Relaxed surfaces of Sn (P6/mmm)

Miller indices refer to the conventional cell with roughly a = 3.2 Å, c = 3.0 Å. A slab's termination, or an adsorbate's site, needn't be the most stable one. Unless it was free, the lattice is the bulk crystal's, which may come from another functional.

A (10-10) slab (Sn6), relaxed in r2SCAN+rVV10:
6
Lattice="3.0068 0 0 0 3.2225 0 0 0 28.2337" pbc="T T F"
Sn 0 0 7.191
Sn 0 1.611 9.889
Sn 0 0 12.739
Sn 0 1.611 15.495
Sn 0 0 18.344
Sn 0 1.611 21.043

A (11-22) slab (Sn14), relaxed in r2SCAN+rVV10 with the first 6 atoms held:
14
Lattice="4.4074 0 0 0 5.5815 0 0 0 28.5698" pbc="T T F"
Sn 4.103 0 11.537
Sn 2.925 2.791 12.636
Sn 1.747 0 13.735
Sn 0.568 2.791 14.834
Sn 3.798 0 15.934
Sn 2.62 2.791 17.033
Sn 4.263 0 7.28
Sn 3.323 2.791 8.172
Sn 2.02 0 9.328
Sn 0.996 2.791 10.245
Sn 1.319 0 18.324
Sn 0.295 2.791 19.242
Sn 3.399 0 20.397
Sn 2.459 2.791 21.29

A (22-41) slab (Sn21), relaxed in r2SCAN+rVV10:
21
Lattice="5.5815 0 0 2.7907 6.2257 0 0 0 29.8434" pbc="T T F"
Sn 2.791 6.116 7.236
Sn 5.581 2.649 8.236
Sn 5.581 5.63 8.422
Sn 2.791 2.485 9.383
Sn 2.791 5.387 10.206
Sn 5.581 2.009 11.214
Sn 5.581 5.004 11.638
Sn 2.791 1.695 12.378
Sn 2.791 4.518 13.436
Sn 5.581 1.178 14.316
Sn 5.581 4.141 14.922
Sn 2.791 0.878 15.528
Sn 2.791 3.764 16.407
Sn 5.581 0.361 17.465
Sn 5.581 3.277 18.205
Sn 2.791 0.047 18.63
Sn 2.791 2.894 19.638
Sn 2.791 5.796 20.46
Sn 5.581 2.652 21.422
Sn 5.581 5.632 21.608
Sn 2.791 2.165 22.608

A (11-20) slab (Sn10), relaxed in r2SCAN+rVV10:
10
Lattice="3.0068 0 0 0 5.5815 0 0 0 28.7811" pbc="T T F"
Sn 0 0 7.347
Sn 0 2.791 8.636
Sn 0 0 10.43
Sn 0 2.791 11.838
Sn 0 0 13.666
Sn 0 2.791 15.115
Sn 0 0 16.943
Sn 0 2.791 18.351
Sn 0 0 20.145
Sn 0 2.791 21.434

A (21-32) slab (Sn18), relaxed in r2SCAN+rVV10:
18
Lattice="4.4074 0 0 0.3048 7.1053 0 0 0 28.959" pbc="T T F"
Sn 0.444 6.924 7.241
Sn 3.517 4.27 8.074
Sn 2.452 1.33 8.722
Sn 1.487 5.591 9.749
Sn 0.386 2.762 10.469
Sn 3.849 7.026 11.415
Sn 2.704 4.019 12.323
Sn 1.48 1.197 13.224
Sn 0.638 5.416 14.024
Sn 3.81 2.595 14.935
Sn 2.969 6.813 15.736
Sn 1.745 3.992 16.636
Sn 0.599 0.985 17.544
Sn 4.062 5.249 18.49
Sn 2.961 2.42 19.21
Sn 1.996 6.681 20.237
Sn 0.932 3.741 20.885
Sn 4.004 1.087 21.718

A (10-11) slab (Sn8), relaxed in r2SCAN+rVV10:
8
Lattice="3.2225 0 0 1.6112 4.1023 0 0 0 28.5983" pbc="T T F"
Sn 1.611 3.963 7.188
Sn 3.222 2.138 9.089
Sn 1.611 0.249 11.224
Sn 1.611 2.48 13.28
Sn 3.222 0.64 15.318
Sn 3.222 2.871 17.375
Sn 1.611 0.982 19.509
Sn 1.611 3.259 21.41

A (30-32) slab (Sn20), relaxed in r2SCAN+rVV10:
20
Lattice="3.2225 0 0 0 10.6076 0 0 0 29.3101" pbc="T T F"
Sn 0 0.002 7.142
Sn 1.611 6.512 7.916
Sn 0 2.453 8.802
Sn 1.611 9.111 9.361
Sn 0 5.119 10.178
Sn 1.611 1.058 11.054
Sn 0 7.642 11.876
Sn 1.611 3.586 12.688
Sn 0 10.206 13.477
Sn 1.611 6.19 14.232
Sn 0 2.19 15.078
Sn 1.611 8.781 15.833
Sn 0 4.793 16.623
Sn 1.611 0.737 17.434
Sn 0 7.322 18.256
Sn 1.611 3.26 19.132
Sn 0 9.876 19.949
Sn 1.611 5.926 20.508
Sn 0 1.868 21.394
Sn 1.611 8.377 22.168

A (11-23) slab (Sn18), relaxed in r2SCAN+rVV10 with the first 8 atoms held:
18
Lattice="5.5815 0 0 2.7907 5.6926 0 0 0 28.7479" pbc="T T F"
Sn 2.791 4.545 11.395
Sn 5.581 3.176 12.246
Sn 2.791 1.808 13.097
Sn 5.581 0.44 13.948
Sn 5.581 4.765 14.799
Sn 2.791 3.396 15.651
Sn 5.581 2.028 16.502
Sn 2.791 0.66 17.353
Sn 2.791 5.452 7.191
Sn 5.581 4.446 8.009
Sn 2.791 2.967 8.933
Sn 5.581 1.707 9.46
Sn 2.791 0.168 10.589
Sn 2.791 5.036 18.159
Sn 5.581 3.497 19.287
Sn 2.791 2.237 19.815
Sn 5.581 0.759 20.739
Sn 5.581 5.446 21.557

A (20-23) slab (Sn19), relaxed in r2SCAN+rVV10 with the first 7 atoms held:
19
Lattice="3.2225 0 0 1.6112 10.3081 0 0 0 28.9327" pbc="T T F"
Sn 3.222 3.508 12.024
Sn 1.611 7.529 12.838
Sn 1.611 1.242 13.652
Sn 3.222 5.262 14.466
Sn 1.611 9.283 15.28
Sn 1.611 2.996 16.094
Sn 3.222 7.017 16.908
Sn 1.611 10.263 7.177
Sn 1.611 4.032 7.944
Sn 3.222 8.119 8.787
Sn 3.222 1.839 9.47
Sn 1.611 5.755 10.35
Sn 3.222 9.798 11.225
Sn 3.222 0.727 17.707
Sn 1.611 4.77 18.583
Sn 3.222 8.686 19.463
Sn 3.222 2.406 20.146
Sn 1.611 6.493 20.989
Sn 1.611 0.262 21.756

A (21-31) slab (Sn32), relaxed in r2SCAN+rVV10:
32
Lattice="4.4074 0 0 1.4417 12.328 0 0 0 30.2053" pbc="T T F"
Sn 0.042 0.009 7.307
Sn 2.218 1.811 8.176
Sn 4.906 8.122 8.359
Sn 2.64 10.082 8.974
Sn 3.986 3.866 9.409
Sn 1.792 5.897 9.912
Sn 4.708 12.014 10.175
Sn 0.987 1.661 11.014
Sn 3.801 7.816 11.207
Sn 1.596 9.755 11.911
Sn 2.847 3.609 12.296
Sn 5.058 5.623 12.872
Sn 3.411 11.725 13.297
Sn 4.149 1.391 14.005
Sn 2.521 7.551 14.318
Sn 4.722 9.528 14.957
Sn 1.696 3.343 15.248
Sn 3.897 5.32 15.887
Sn 2.268 11.48 16.2
Sn 3.006 1.146 16.909
Sn 1.36 7.249 17.333
Sn 3.57 9.262 17.91
Sn 0.414 3.116 18.294
Sn 2.616 5.056 18.998
Sn 5.43 11.21 19.192
Sn 1.709 0.857 20.03
Sn 4.626 6.974 20.293
Sn 2.432 9.005 20.796
Sn 3.778 2.79 21.232
Sn 1.512 4.749 21.847
Sn 4.199 11.06 22.03
Sn 0.526 0.535 22.898

A (21-31) slab (Sn44), relaxed in r2SCAN+rVV10:
44
Lattice="4.4074 0 0 1.4417 12.328 0 0 0 36.1773" pbc="T T F"
Sn 4.4 0.008 7.331
Sn 2.158 1.813 8.215
Sn 4.859 8.119 8.346
Sn 2.593 10.085 8.981
Sn 3.994 3.89 9.339
Sn 1.811 5.915 9.894
Sn 4.668 12.017 10.199
Sn 0.93 1.695 11.043
Sn 3.794 7.834 11.201
Sn 1.574 9.766 11.936
Sn 2.86 3.644 12.244
Sn 0.665 5.653 12.853
Sn 3.397 11.764 13.29
Sn 4.128 1.442 13.994
Sn 2.53 7.566 14.3
Sn 4.713 9.549 14.967
Sn 1.678 3.366 15.265
Sn 3.861 5.354 15.924
Sn 2.249 11.492 16.243
Sn 2.985 1.153 16.919
Sn 1.384 7.272 17.249
Sn 3.564 9.259 17.913
Sn 0.497 3.046 18.264
Sn 2.677 5.033 18.928
Sn 5.483 11.151 19.258
Sn 1.812 0.812 19.935
Sn 4.608 6.951 20.253
Sn 2.384 8.939 20.912
Sn 3.756 2.755 21.21
Sn 1.532 4.738 21.877
Sn 4.341 10.863 22.183
Sn 0.665 0.541 22.888
Sn 3.396 6.652 23.324
Sn 1.202 8.66 23.933
Sn 2.488 2.538 24.242
Sn 4.675 4.471 24.976
Sn 3.132 10.609 25.134
Sn 3.801 0.287 25.978
Sn 2.251 6.389 26.283
Sn 4.475 8.414 26.838
Sn 1.469 2.22 27.196
Sn 3.61 4.185 27.832
Sn 1.903 10.492 27.962
Sn 4.069 12.296 28.846

A (21-30) slab (Sn30), relaxed in r2SCAN+rVV10:
30
Lattice="3.0068 0 0 0 17.0517 0 0 0 30.102" pbc="T T F"
Sn 0 17.035 7.38
Sn 0 2.961 8.238
Sn 0 11.511 8.461
Sn 0 14.532 9.193
Sn 0 5.969 9.306
Sn 0 8.986 10.22
Sn 0 0.572 10.36
Sn 0 3.574 11.338
Sn 0 12.125 11.436
Sn 0 6.605 12.4
Sn 0 15.127 12.361
Sn 0 9.673 13.345
Sn 0 1.19 13.535
Sn 0 4.294 14.553
Sn 0 12.757 14.573
Sn 0 7.339 15.529
Sn 0 15.803 15.548
Sn 0 1.855 16.567
Sn 0 10.423 16.756
Sn 0 4.969 17.741
Sn 0 13.492 17.702
Sn 0 7.972 18.666
Sn 0 16.523 18.764
Sn 0 2.473 19.742
Sn 0 11.111 19.882
Sn 0 14.128 20.796
Sn 0 5.565 20.909
Sn 0 8.586 21.641
Sn 0 0.083 21.863
Sn 0 3.062 22.722

A (21-31) slab (Sn16), relaxed in r2SCAN+rVV10:
16
Lattice="4.4074 0 0 -1.4828 6.164 0 0 0 29.21" pbc="T T F"
Sn 4.284 0.028 7.235
Sn 1.994 1.8 8.296
Sn -0.413 3.963 8.931
Sn 1.78 5.834 10.133
Sn 0.863 1.619 11.185
Sn 2.971 3.601 11.997
Sn 0.561 5.571 13.128
Sn -0.337 1.402 14.182
Sn 1.779 3.345 15.028
Sn -0.602 5.34 16.082
Sn 2.878 1.146 17.213
Sn 0.579 3.128 18.025
Sn 2.586 5.077 19.077
Sn 1.854 0.784 20.279
Sn -0.552 2.947 20.914
Sn 1.565 4.719 21.975
